Relaxed point defects in BaO2 (I4/mmm)

Each is one defect in a periodic cell, named by the atoms that it adds and removes. Nearby atoms may have rearranged, and its site needn't be the most stable one. Unless it was free, the lattice is the bulk crystal's, which may come from another functional.

One O vacancy (Ba16O31, charge -3, atomic moments summing to 2.7 μB), loosely relaxed in r2SCAN:
47
Lattice="0 -7.6205 -6.8577 -7.6205 0 -6.8577 7.6205 0 -6.8577" pbc="T T T"
Ba -1.884 -5.736 -17.054
Ba 1.882 -5.741 -17.044
O 0.025 -3.79 -16.365
O -1.897 -5.701 -14.46
O 1.918 -5.688 -14.446
Ba -3.968 -7.513 -13.677
Ba -0.075 -3.684 -13.684
O -1.902 -5.703 -12.972
O 1.912 -5.726 -12.959
O 1.891 -1.92 -12.959
O 5.754 -5.776 -12.656
O -6.002 -6.066 -12.623
O -1.679 -1.722 -12.638
O 0.016 -7.618 -11.114
O -3.846 -3.809 -11.06
O 3.779 -3.765 -11.078
O 0.018 -3.824 -11.029
Ba -1.907 -5.705 -10.34
Ba 1.919 -5.691 -10.318
Ba 1.869 -1.866 -10.263
Ba -1.89 -1.888 -10.184
O -0.002 -0.011 -9.758
O -3.852 -3.779 -9.568
O 3.789 -3.77 -9.591
O 0.034 -3.787 -9.538
O -3.842 -0.018 -9.499
O 3.792 -0.029 -9.544
O -1.945 -5.688 -7.878
O 2.067 -5.537 -7.789
O 5.639 -1.997 -7.845
O -5.692 -1.931 -7.593
O -1.918 -1.924 -7.589
O 1.94 -1.846 -7.614
Ba -0.108 -7.598 -6.99
Ba 0.007 -0.023 -7.009
Ba -3.704 -3.9 -6.852
Ba 3.835 -3.715 -6.899
Ba 0.037 -4.039 -6.817
Ba 3.997 -0.01 -6.82
O -1.903 -1.912 -6.103
O 1.863 -1.925 -6.13
O -3.787 0.001 -4.176
O 0.038 -3.768 -4.14
O 3.758 -0.026 -4.132
Ba -1.907 -1.905 -3.482
Ba 1.897 -1.9 -3.453
O 0.036 -0.003 -2.761
